Relaxed structures from a DFT study of a Si dangling bond (backed by three Si) near the interface of SiO2 on Si0.75Ge0.25(001) strained to Si

They can include metastable forms and reference structures, such as a clean host or a free molecule. Learned potentials proposed many of the starting structures, and made any amorphous part.

A reaction's end (Ge20H7O69Si113, charge +1), relaxed in r2SCAN:
209
Lattice="10.8886 0 0 0 10.8886 0 0.5327 0.1803 30.2467" pbc="T T T"
O 2.794 8.217 0.135
O 8.333 2.722 0.237
Si 4.413 4.125 0.616
Si 1.648 7.106 0.577
Si 7.757 7.285 0.612
Si 3.857 9.38 0.615
Si 1.273 1.317 0.701
Si 7.248 1.581 0.734
Si 9.216 9.17 0.73
Si 9.464 3.768 0.829
H 6.198 7.573 0.914
Si 2.799 5.408 1.82
Si 2.797 0.087 1.98
Si 5.685 2.777 2.036
Si 8.37 5.493 2.012
Si 0.119 8.208 1.975
Si 5.376 8.324 2.112
Si 8.292 10.869 2.076
Si 0.043 2.608 2.187
Si 4.227 1.413 3.32
Si 1.506 4.068 3.318
Si 4.139 6.726 3.31
Si 6.982 4.145 3.405
Si 9.729 6.814 3.395
Si 6.908 9.547 3.414
Si 1.47 9.572 3.353
Si 9.611 1.279 3.526
Si 2.882 2.759 4.713
Si 2.848 8.186 4.683
Si 8.315 8.168 4.734
Si 8.309 2.759 4.785
Ge 0.157 5.406 4.773
Ge 5.535 5.44 4.77
Ge 5.509 10.903 4.781
Ge 0.12 10.826 4.854
Si 4.162 9.499 6.15
Ge 1.524 1.399 6.156
Ge 6.935 1.403 6.178
Si 4.188 4.069 6.172
Si 9.666 4.058 6.185
Ge 1.532 6.828 6.157
Ge 6.946 6.838 6.162
Si 9.615 9.478 6.207
Si 8.308 5.424 7.531
Si 5.547 8.194 7.542
Si 2.848 10.875 7.538
Si 5.549 2.747 7.557
Si 11.019 2.726 7.565
Si 2.875 5.444 7.558
Si 11.003 8.152 7.551
Si 8.295 10.885 7.557
Si 4.186 1.377 8.883
Si 9.643 1.369 8.925
Si 1.514 4.069 8.906
Si 6.952 4.077 8.907
Si 4.21 6.828 8.923
Si 9.65 6.787 8.896
Si 1.483 9.514 8.897
Si 6.917 9.537 8.907
Si 8.295 8.161 10.231
Si 2.883 2.738 10.281
Si 8.303 2.743 10.302
Ge 5.578 5.434 10.3
Ge 11.005 5.401 10.285
Si 2.853 8.199 10.286
Ge 5.525 10.909 10.283
Ge 10.999 10.86 10.305
Ge 1.536 1.37 11.691
Ge 6.893 1.416 11.713
Si 4.221 4.066 11.703
Si 9.657 4.061 11.717
Ge 1.516 6.791 11.684
Ge 6.979 6.829 11.709
Si 9.598 9.471 11.654
Si 4.167 9.564 11.695
Si 10.938 8.102 13.016
Si 5.559 8.233 13.008
Si 8.225 10.822 12.993
Si 11.041 2.716 13.06
Si 2.914 5.431 13.078
Si 8.338 5.43 13.108
Si 2.861 10.903 13.146
Si 5.539 2.782 13.172
Si 9.605 1.286 14.258
Si 1.421 9.428 14.323
Si 1.558 4.056 14.419
Si 4.271 6.883 14.382
Si 6.883 9.527 14.438
Si 6.978 4.134 14.515
Si 9.65 6.799 14.51
Si 4.187 1.419 14.57
Si 10.899 10.751 15.593
Si 8.377 2.651 15.71
Si 2.808 8.158 15.706
Ge 11.093 5.411 15.827
Si 8.277 8.222 15.812
Ge 5.773 5.741 15.853
Ge 5.582 10.917 15.914
Si 3.03 2.973 15.955
O 1.077 0.9 16.285
Si 10.079 3.616 16.991
Si 4.212 4.603 17.095
Si 1.818 6.576 17.131
Si 3.955 9.614 17.099
Si 9.424 9.759 17.108
Si 7.301 1.163 17.162
Si 0.813 2.003 17.445
O 2.321 2.621 17.452
Ge 6.942 7.185 17.506
O 3.031 5.607 17.656
O 8.371 10.906 17.658
H 3.022 10.542 17.797
O 5.021 3.981 18.361
H 9.647 3.984 18.351
O 1.111 7.223 18.444
O 9.998 8.972 18.428
O 6.806 2.015 18.461
Si 5.34 8.571 18.616
O 11.202 1.192 18.753
Si 6.325 3.413 19.12
O 7.552 4.483 19.153
O 9.598 6.421 19.19
Si 10.638 7.677 19.179
Si 8.017 6.035 19.382
O 5.932 9.867 19.456
O 4.759 7.537 19.76
Si 10.925 1.239 20.343
O 5.855 3.124 20.622
O 9.336 1.182 20.709
O 11.046 8.141 20.672
O 0.676 2.615 20.863
O 4.653 0.804 21.027
O 7.749 6.35 20.966
Si 5.641 10.42 20.958
O 0.711 10.786 20.97
O 3.262 2.988 21.237
Si 4.562 7.678 21.368
Si 4.718 2.36 21.472
O 1.586 4.98 21.613
Si 10.944 9.45 21.618
O 7.044 10.896 21.575
O 3.036 7.281 21.72
Si 8.6 0.264 21.836
Si 1.778 3.359 21.771
O 4.935 9.206 21.78
O 9.365 9.727 21.879
O 5.517 6.676 22.195
Si 7.018 6.127 22.4
Si 2.325 6.081 22.538
O 7.007 4.568 22.864
O 5.209 2.552 23.008
O 0.803 9.176 23.016
O 8.738 0.992 23.267
O 1.504 2.834 23.273
O 3.47 5.252 23.333
O 7.698 6.99 23.595
O 1.337 6.692 23.656
Si 6.215 3.524 23.828
H 1.979 3.227 24.012
Si 0.669 8.065 24.175
O 10.02 7.763 24.479
Si 8.089 1.226 24.716
O 7.211 2.584 24.688
O 5.359 4.403 24.891
Si 3.928 5.137 24.865
Si 8.583 7.238 24.922
O 7.187 10.818 25.14
O 2.773 4.21 25.54
O 4.029 6.593 25.549
O 1.359 8.602 25.52
O 9.319 1.439 25.749
O 8.726 5.83 25.734
O 7.962 8.379 25.906
O 5.442 8.84 25.927
H 2.833 10.606 26.026
Si 6.885 9.568 26.13
O 0.756 2.714 26.355
Si 4.541 7.68 26.631
Si 2.157 9.455 26.631
Si 10.159 2.257 26.845
Si 2.03 3.587 26.824
O 9.36 3.627 27.205
Si 8.959 5.2 27.2
O 3.263 8.436 27.283
O 3.086 2.632 27.591
O 5.265 4.162 27.645
O 6.914 10.188 27.642
O 5.396 6.852 27.749
O 1.612 4.809 27.792
O 1.121 10.003 27.758
O 10.153 6.045 27.939
O 5.34 1.448 27.971
O 7.586 5.359 28.037
O 10.369 1.235 28.096
Si 4.546 2.829 28.242
Si 6.005 5.456 28.303
Si 6.153 0.248 28.702
Si 0.569 5.549 28.767
Si 11.053 10.814 28.767
H 7.999 7.212 29.432
O 9.946 9.79 29.393
O 1.358 6.762 29.498
O 5.133 10.202 29.563
O 7.226 0.963 29.674
O 4.423 3.128 29.836
O 10.931 4.479 29.855
O 5.766 5.391 29.922
H 2.338 2.461 29.984
O 0.98 0.371 30.091

A reaction's end (Ge20H7O69Si113, charge +1), relaxed in r2SCAN:
209
Lattice="10.8886 0 0 0 10.8886 0 0.5327 0.1803 30.2467" pbc="T T T"
O 2.851 8.188 0.145
O 8.353 2.706 0.231
Si 4.42 4.135 0.623
Si 1.687 7.094 0.581
Si 3.95 9.326 0.612
Si 1.295 1.248 0.683
Si 7.266 1.567 0.739
Si 9.498 3.74 0.808
Si 9.234 9.163 0.769
Si 7.566 7.427 1.087
Si 2.828 5.415 1.841
Si 2.843 0.033 1.961
Si 5.692 2.767 2.028
Si 8.355 5.435 1.999
Si 0.148 8.206 1.966
Si 5.558 8.211 1.989
Si 8.305 10.871 2.099
Si 0.087 2.59 2.166
Si 4.22 1.413 3.309
Si 1.51 4.077 3.308
Si 4.198 6.757 3.282
Si 6.987 4.118 3.419
Si 9.698 6.847 3.367
Si 1.496 9.561 3.353
Si 6.879 9.57 3.427
Si 9.637 1.286 3.52
Si 2.881 2.767 4.705
Si 2.879 8.173 4.667
Si 8.303 8.203 4.735
Ge 5.5 0.034 4.791
Si 8.324 2.745 4.79
Ge 0.135 5.404 4.753
Ge 5.542 5.443 4.758
Ge 0.14 10.824 4.845
Ge 1.531 6.837 6.128
Si 4.163 9.5 6.148
Ge 1.533 1.401 6.152
Ge 6.938 1.404 6.184
Si 4.194 4.073 6.162
Si 9.663 4.061 6.184
Ge 6.952 6.839 6.155
Si 9.628 9.486 6.204
Si 2.868 5.443 7.54
Si 8.311 5.431 7.531
Si 5.552 8.197 7.535
Si 11.012 8.155 7.543
Si 2.853 10.877 7.536
Si 0.138 2.729 7.559
Si 5.555 2.755 7.555
Si 8.3 10.885 7.556
Si 4.192 1.381 8.879
Si 9.644 1.376 8.92
Si 1.518 4.071 8.901
Si 6.954 4.085 8.906
Si 4.205 6.833 8.909
Si 9.659 6.792 8.89
Si 1.486 9.518 8.894
Si 6.922 9.536 8.904
Si 8.301 8.163 10.226
Si 2.888 2.74 10.276
Si 8.305 2.749 10.299
Ge 5.573 5.44 10.292
Ge 11.009 5.405 10.281
Si 2.856 8.203 10.281
Ge 5.53 10.912 10.278
Ge 11.001 10.864 10.3
Ge 1.538 1.374 11.686
Ge 6.896 1.419 11.709
Si 4.223 4.07 11.7
Si 9.66 4.065 11.713
Ge 1.52 6.795 11.68
Ge 6.98 6.833 11.702
Si 9.6 9.475 11.65
Si 4.171 9.568 11.69
Si 10.941 8.106 13.012
Si 5.561 8.238 13.005
Si 8.227 10.825 12.991
Si 11.043 2.72 13.056
Si 2.916 5.435 13.075
Si 8.338 5.433 13.103
Si 2.863 10.906 13.141
Si 5.542 2.786 13.168
Si 9.608 1.29 14.256
Si 1.424 9.432 14.321
Si 1.559 4.06 14.415
Si 4.273 6.888 14.379
Si 6.885 9.53 14.436
Si 6.98 4.138 14.512
Si 9.651 6.803 14.505
Si 4.189 1.422 14.566
Si 10.902 10.755 15.591
Si 8.379 2.654 15.708
Si 2.81 8.162 15.706
Ge 11.094 5.415 15.824
Si 8.279 8.224 15.81
Ge 5.774 5.745 15.85
Ge 5.583 10.921 15.911
Si 3.031 2.976 15.952
O 1.079 0.902 16.285
Si 10.081 3.62 16.989
Si 4.212 4.606 17.091
Si 1.818 6.58 17.13
Si 3.959 9.618 17.1
Si 9.425 9.762 17.105
Si 7.303 1.166 17.159
Si 0.815 2.007 17.444
O 2.323 2.626 17.45
Ge 6.945 7.187 17.504
O 3.031 5.61 17.654
O 8.373 10.909 17.655
H 3.026 10.545 17.799
H 9.649 3.989 18.348
O 5.022 3.984 18.357
O 1.11 7.224 18.444
O 9.998 8.974 18.425
O 6.807 2.017 18.459
Si 5.347 8.576 18.616
O 11.205 1.196 18.753
Si 6.325 3.416 19.117
O 7.553 4.484 19.151
O 9.598 6.425 19.194
Si 10.638 7.681 19.178
Si 8.017 6.036 19.383
O 5.944 9.87 19.457
O 4.769 7.543 19.763
Si 10.922 1.246 20.342
O 5.852 3.129 20.619
O 9.332 1.193 20.706
O 11.045 8.148 20.672
O 0.67 2.625 20.861
O 4.646 0.809 21.01
O 7.748 6.344 20.969
Si 5.641 10.43 20.954
O 0.702 10.794 20.977
O 3.257 2.995 21.228
Si 4.568 7.689 21.369
Si 4.711 2.363 21.462
O 1.587 4.991 21.606
Si 10.932 9.456 21.617
O 7.037 10.921 21.58
O 3.04 7.292 21.717
Si 8.596 0.275 21.833
Si 1.775 3.369 21.765
O 4.937 9.218 21.779
O 9.351 9.732 21.867
O 5.522 6.692 22.204
Si 7.017 6.125 22.404
Si 2.327 6.091 22.531
O 6.991 4.566 22.866
O 5.198 2.546 23.001
O 0.779 9.181 23.022
O 8.751 0.998 23.267
O 1.501 2.848 23.268
O 3.472 5.263 23.326
O 7.709 6.975 23.602
O 1.34 6.7 23.651
Si 6.201 3.517 23.825
H 1.972 3.246 24.007
Si 0.667 8.067 24.18
O 10.026 7.747 24.508
Si 8.091 1.227 24.712
O 7.2 2.577 24.681
O 5.341 4.386 24.893
Si 3.917 5.135 24.86
Si 8.583 7.224 24.935
O 7.193 10.809 25.12
O 2.746 4.214 25.52
O 1.37 8.609 25.516
O 4.03 6.584 25.557
O 9.308 1.451 25.758
O 8.716 5.82 25.758
O 7.954 8.369 25.91
O 5.436 8.843 25.931
Si 6.883 9.569 26.119
H 2.81 10.619 26.088
O 0.753 2.701 26.394
Si 4.54 7.677 26.634
Si 2.144 9.444 26.656
Si 2.033 3.587 26.821
Si 10.149 2.247 26.871
O 9.358 3.624 27.24
Si 8.972 5.202 27.228
O 3.259 8.424 27.291
O 3.118 2.65 27.566
O 6.929 10.203 27.623
O 5.318 4.162 27.65
O 5.41 6.854 27.748
O 1.632 4.816 27.786
O 1.085 9.951 27.784
O 10.176 6.056 27.941
O 5.36 1.461 27.984
O 10.345 1.195 28.105
O 7.621 5.407 28.097
Si 4.567 2.845 28.243
Si 6.027 5.466 28.318
Si 6.169 0.251 28.697
Si 0.594 5.556 28.766
Si 11.011 10.767 28.785
H 8.005 7.755 29.058
H 7.299 7.963 29.244
O 9.898 9.737 29.411
O 1.393 6.757 29.5
O 5.149 10.188 29.533
O 7.247 0.946 29.678
O 4.408 3.158 29.83
O 10.952 4.473 29.84
H 2.349 2.348 29.917
O 5.772 5.409 29.931
O 0.925 0.319 30.122

A reaction's end (Ge20H7O69Si113, charge +1), relaxed in r2SCAN:
209
Lattice="10.8886 0 0 0 10.8886 0 0.5327 0.1803 30.2467" pbc="T T T"
O 8.348 2.686 0.23
O 2.823 8.203 0.152
Si 4.411 4.13 0.615
Si 1.668 7.103 0.575
Si 7.331 7.676 0.564
Si 3.928 9.337 0.627
Si 1.313 1.272 0.691
Si 7.255 1.555 0.747
Si 9.192 9.169 0.705
Si 9.502 3.694 0.823
H 7.731 6.148 0.895
Si 2.816 5.415 1.829
Si 0.101 8.207 1.94
Si 2.832 0.043 1.97
Si 5.673 2.755 2.026
Si 5.549 8.237 1.98
Si 8.298 10.861 2.094
Si 0.093 2.567 2.19
Si 8.452 5.312 2.164
Si 4.215 1.405 3.325
Si 1.511 4.075 3.31
Si 4.2 6.75 3.262
Si 1.471 9.555 3.338
Si 9.699 6.861 3.382
Si 6.863 9.567 3.419
Si 9.627 1.266 3.526
Si 6.946 4.075 3.461
Si 2.871 8.167 4.648
Si 2.876 2.761 4.714
Si 8.28 8.198 4.735
Ge 5.507 0.028 4.796
Si 8.325 2.719 4.815
Ge 0.134 5.402 4.751
Ge 5.521 5.446 4.773
Ge 0.132 10.81 4.853
Ge 1.53 6.835 6.127
Si 4.152 9.498 6.139
Ge 1.521 1.396 6.155
Ge 6.922 1.394 6.204
Si 4.179 4.071 6.174
Si 9.659 4.061 6.187
Ge 6.942 6.836 6.162
Si 9.611 9.477 6.206
Si 2.857 5.443 7.548
Si 8.303 5.428 7.534
Si 11.004 8.15 7.542
Si 5.536 8.194 7.535
Si 2.845 10.871 7.536
Si 11.016 2.724 7.564
Si 5.544 2.756 7.566
Si 8.292 10.877 7.567
Si 4.182 1.375 8.882
Si 9.637 1.371 8.926
Si 1.508 4.067 8.906
Si 6.946 4.083 8.912
Si 4.197 6.829 8.916
Si 9.652 6.787 8.893
Si 1.477 9.514 8.894
Si 6.91 9.528 8.909
Si 8.293 8.157 10.23
Si 2.879 2.736 10.28
Si 8.297 2.745 10.303
Ge 5.567 5.439 10.299
Ge 11 5.4 10.285
Si 2.847 8.199 10.284
Ge 5.521 10.907 10.282
Ge 10.995 10.859 10.305
Ge 1.531 1.37 11.691
Ge 6.888 1.415 11.713
Si 4.215 4.066 11.703
Si 9.652 4.061 11.717
Ge 1.511 6.791 11.683
Ge 6.973 6.829 11.708
Si 9.592 9.471 11.653
Si 4.161 9.564 11.694
Si 10.933 8.102 13.016
Si 5.554 8.235 13.008
Si 8.22 10.822 12.994
Si 11.036 2.716 13.06
Si 2.908 5.431 13.078
Si 8.331 5.429 13.108
Si 2.856 10.903 13.145
Si 5.534 2.782 13.171
Si 9.601 1.286 14.259
Si 1.416 9.428 14.324
Si 1.552 4.057 14.419
Si 4.266 6.884 14.382
Si 6.877 9.528 14.439
Si 6.973 4.134 14.516
Si 9.645 6.799 14.509
Si 4.182 1.419 14.569
Si 10.895 10.751 15.594
Si 8.372 2.651 15.711
Si 2.804 8.159 15.708
Ge 11.088 5.411 15.828
Si 8.273 8.222 15.811
Ge 5.768 5.742 15.853
Ge 5.577 10.919 15.914
Si 3.025 2.974 15.955
O 1.073 0.899 16.287
Si 10.075 3.616 16.992
Si 4.206 4.603 17.094
Si 1.813 6.577 17.131
Si 3.953 9.615 17.102
Si 9.419 9.759 17.108
Si 7.296 1.163 17.164
Si 0.809 2.003 17.447
O 2.317 2.622 17.452
Ge 6.939 7.184 17.505
O 3.025 5.606 17.657
O 8.366 10.906 17.658
H 3.018 10.542 17.8
O 5.016 3.98 18.359
H 9.644 3.984 18.352
O 1.106 7.223 18.445
O 9.992 8.971 18.428
O 6.801 2.014 18.463
Si 5.342 8.574 18.617
O 11.2 1.192 18.756
Si 6.321 3.414 19.12
O 7.548 4.482 19.15
O 9.594 6.42 19.19
Si 10.633 7.677 19.179
Si 8.013 6.034 19.382
O 5.94 9.867 19.457
O 4.763 7.539 19.761
Si 10.924 1.238 20.346
O 5.85 3.129 20.623
O 9.334 1.184 20.712
O 11.04 8.141 20.673
O 0.675 2.615 20.867
O 4.653 0.806 21.017
O 7.747 6.345 20.967
Si 5.643 10.423 20.957
O 0.706 10.784 20.974
O 3.26 2.986 21.244
Si 4.564 7.683 21.368
Si 4.717 2.359 21.472
O 1.589 4.982 21.607
Si 10.938 9.449 21.62
O 7.042 10.905 21.581
O 3.038 7.285 21.716
Si 8.599 0.267 21.841
Si 1.776 3.362 21.773
O 4.935 9.212 21.779
O 9.359 9.727 21.881
O 5.519 6.684 22.198
Si 7.017 6.126 22.403
Si 2.33 6.082 22.532
O 6.998 4.568 22.867
O 5.213 2.541 23.008
O 0.794 9.172 23.019
O 8.746 0.994 23.272
O 1.494 2.847 23.277
O 3.476 5.254 23.325
O 7.703 6.986 23.597
O 1.344 6.69 23.653
Si 6.211 3.519 23.83
H 1.959 3.25 24.018
Si 0.671 8.058 24.177
O 10.027 7.741 24.489
Si 8.097 1.232 24.721
O 7.214 2.587 24.689
O 5.347 4.388 24.894
Si 3.927 5.143 24.86
Si 8.583 7.232 24.927
O 7.196 10.823 25.143
O 2.755 4.241 25.539
O 4.047 6.599 25.539
O 1.366 8.597 25.518
O 8.707 5.828 25.749
O 9.324 1.452 25.757
O 7.97 8.382 25.903
O 5.45 8.845 25.929
H 2.849 10.596 26.017
Si 6.894 9.571 26.131
O 0.766 2.72 26.364
Si 4.553 7.68 26.629
Si 2.168 9.45 26.626
Si 2.045 3.588 26.826
Si 10.167 2.268 26.854
O 9.366 3.637 27.222
Si 8.973 5.214 27.218
O 3.27 8.43 27.281
O 3.13 2.639 27.557
O 6.929 10.186 27.643
O 5.325 4.164 27.65
O 5.41 6.849 27.744
O 1.131 10.008 27.746
O 1.634 4.782 27.83
O 10.191 6.056 27.917
O 5.377 1.459 27.974
O 10.385 1.244 28.104
O 7.628 5.403 28.097
Si 4.58 2.839 28.233
Si 6.036 5.469 28.319
Si 6.16 0.239 28.704
Si 0.586 5.556 28.771
Si 11.061 10.81 28.76
H 7.524 7.655 29.382
O 9.945 9.79 29.371
O 1.389 6.762 29.49
O 5.12 10.202 29.542
O 7.236 0.924 29.694
O 4.423 3.143 29.823
O 10.911 4.512 29.87
O 5.776 5.398 29.934
H 2.35 2.423 29.963
O 0.985 0.342 30.096

A reaction's end (Ge20H7O69Si113, charge +1), relaxed in r2SCAN:
209
Lattice="10.8886 0 0 0 10.8886 0 0.5327 0.1803 30.2467" pbc="T T T"
O 0.093 0.001 0.071
O 2.819 8.172 0.111
O 8.335 2.702 0.204
Si 4.357 4.118 0.643
Si 1.676 7.074 0.574
Si 3.936 9.282 0.616
Si 1.219 1.148 0.739
Si 7.239 1.585 0.73
Si 9.684 9.627 0.74
Si 9.457 3.755 0.799
Si 7.266 7.158 0.781
H 8.355 8.246 0.952
Si 2.812 5.422 1.865
Si 5.658 2.757 2.022
Si 8.318 5.441 1.984
Si 0.165 8.171 1.991
Si 5.533 8.175 1.967
Si 2.821 10.862 1.973
Si 8.298 0.035 2.105
Si 0.076 2.616 2.148
Si 4.206 1.385 3.302
Si 1.513 4.068 3.32
Si 4.186 6.762 3.302
Si 9.678 6.802 3.346
Si 6.981 4.102 3.408
Si 1.498 9.522 3.397
Si 6.888 9.524 3.366
Si 9.645 1.308 3.534
Si 2.883 2.745 4.707
Ge 0.135 5.414 4.74
Si 2.886 8.153 4.709
Si 8.305 8.178 4.705
Ge 5.529 10.892 4.748
Si 8.319 2.754 4.8
Ge 5.541 5.429 4.753
Ge 0.131 10.816 4.85
Ge 1.528 6.814 6.145
Ge 6.953 6.832 6.144
Si 4.186 9.502 6.146
Ge 1.53 1.39 6.157
Ge 6.936 1.386 6.168
Si 4.196 4.062 6.16
Si 9.669 4.07 6.183
Si 9.614 9.468 6.192
Si 5.559 2.743 7.547
Si 2.873 5.43 7.546
Si 8.313 5.433 7.529
Si 11.007 8.148 7.539
Si 5.56 8.189 7.534
Si 2.864 10.872 7.533
Si 8.297 10.874 7.549
Si 0.134 2.727 7.556
Si 4.197 1.378 8.879
Si 9.645 1.368 8.913
Si 1.52 4.062 8.904
Si 6.957 4.078 8.898
Si 4.212 6.824 8.908
Si 9.658 6.79 8.894
Si 1.491 9.511 8.885
Si 6.927 9.528 8.906
Si 8.305 8.16 10.232
Si 2.892 2.736 10.278
Si 8.309 2.744 10.293
Ge 5.581 5.435 10.291
Ge 11.013 5.402 10.28
Si 2.86 8.197 10.277
Ge 5.535 10.907 10.277
Ge 11.007 10.86 10.293
Si 9.608 9.476 11.65
Ge 1.541 1.37 11.686
Ge 6.9 1.417 11.707
Si 4.227 4.069 11.699
Si 9.663 4.062 11.71
Ge 1.523 6.793 11.679
Ge 6.983 6.829 11.704
Si 4.173 9.564 11.688
Si 10.947 8.107 13.013
Si 5.565 8.236 13.004
Si 8.234 10.826 12.99
Si 11.048 2.72 13.055
Si 2.922 5.435 13.074
Si 8.344 5.432 13.103
Si 2.868 10.904 13.14
Si 5.547 2.786 13.167
Si 9.613 1.292 14.256
Si 1.428 9.434 14.323
Si 1.565 4.061 14.414
Si 4.277 6.889 14.38
Si 6.89 9.532 14.434
Si 6.985 4.139 14.513
Si 9.656 6.804 14.505
Si 4.193 1.424 14.565
Si 10.906 10.758 15.593
Si 8.385 2.657 15.708
Si 2.816 8.164 15.708
Ge 11.102 5.418 15.823
Si 8.284 8.227 15.81
Ge 5.78 5.749 15.852
Ge 5.59 10.925 15.91
Si 3.036 2.979 15.952
O 1.079 0.904 16.294
Si 10.086 3.625 16.989
Si 4.218 4.609 17.092
Si 1.825 6.583 17.132
Si 3.963 9.625 17.098
Si 9.429 9.765 17.106
Si 7.309 1.171 17.162
Si 0.82 2.013 17.449
O 2.328 2.63 17.451
Ge 6.947 7.196 17.507
O 3.037 5.612 17.657
O 8.377 10.912 17.658
H 3.03 10.554 17.794
H 9.654 3.997 18.348
O 5.028 3.987 18.359
O 1.117 7.228 18.448
O 10.006 8.981 18.427
O 6.816 2.023 18.463
Si 5.349 8.589 18.618
O 11.214 1.21 18.766
Si 6.334 3.424 19.117
O 7.56 4.494 19.153
O 9.604 6.434 19.2
Si 10.646 7.689 19.181
Si 8.022 6.047 19.383
O 5.94 9.887 19.46
O 4.767 7.559 19.767
Si 10.931 1.261 20.353
O 5.864 3.142 20.623
O 9.341 1.207 20.719
O 11.056 8.16 20.674
O 0.68 2.64 20.875
O 4.649 0.83 21.022
O 7.75 6.359 20.969
Si 5.641 10.447 20.957
O 0.709 10.807 20.989
O 3.268 3.027 21.234
Si 4.569 7.705 21.373
Si 4.719 2.386 21.468
Si 10.938 9.466 21.621
O 7.041 10.932 21.581
O 1.578 5.007 21.653
O 3.044 7.302 21.727
Si 8.601 0.282 21.837
Si 1.784 3.384 21.781
O 4.935 9.236 21.783
O 9.355 9.738 21.866
O 5.526 6.711 22.206
Si 7.022 6.148 22.404
Si 2.341 6.109 22.559
O 7.001 4.591 22.876
O 5.207 2.571 23.007
O 0.779 9.192 23.031
O 8.755 0.992 23.279
O 1.525 2.837 23.278
O 3.494 5.27 23.334
O 7.713 7.009 23.596
O 1.391 6.737 23.705
Si 6.215 3.538 23.831
H 2 3.233 24.015
Si 0.672 8.092 24.202
O 10.037 7.737 24.513
Si 8.078 1.226 24.714
O 7.217 2.593 24.68
O 5.36 4.4 24.91
Si 3.93 5.137 24.869
Si 8.58 7.248 24.935
O 7.16 10.823 25.115
O 2.762 4.207 25.519
O 4.021 6.585 25.569
O 1.324 8.683 25.552
O 9.29 1.421 25.781
O 8.685 5.843 25.757
O 7.969 8.409 25.902
O 5.442 8.825 25.934
Si 6.873 9.581 26.123
H 2.869 10.636 26.055
O 0.731 2.722 26.332
Si 4.543 7.67 26.646
Si 2.187 9.485 26.649
Si 10.141 2.276 26.838
Si 2.007 3.596 26.801
O 9.343 3.636 27.209
Si 8.934 5.212 27.221
O 3.263 8.438 27.287
O 3.048 2.631 27.571
O 6.895 10.231 27.618
O 5.23 4.151 27.685
O 1.588 4.825 27.756
O 5.383 6.841 27.771
O 1.201 10.063 27.832
O 10.134 6.056 27.947
O 10.393 1.254 28.108
O 5.296 1.467 28.051
O 7.566 5.344 28.066
Si 4.478 2.838 28.285
Si 5.984 5.443 28.331
Si 6.135 0.246 28.718
Si 10.971 10.776 28.717
Si 0.557 5.551 28.759
O 9.889 9.721 29.344
O 1.366 6.743 29.5
O 5.123 10.177 29.546
H 7.697 7.295 29.557
O 7.233 0.933 29.683
H 2.185 1.945 29.724
O 10.932 4.454 29.824
O 4.244 3.172 29.864
O 5.743 5.361 29.946
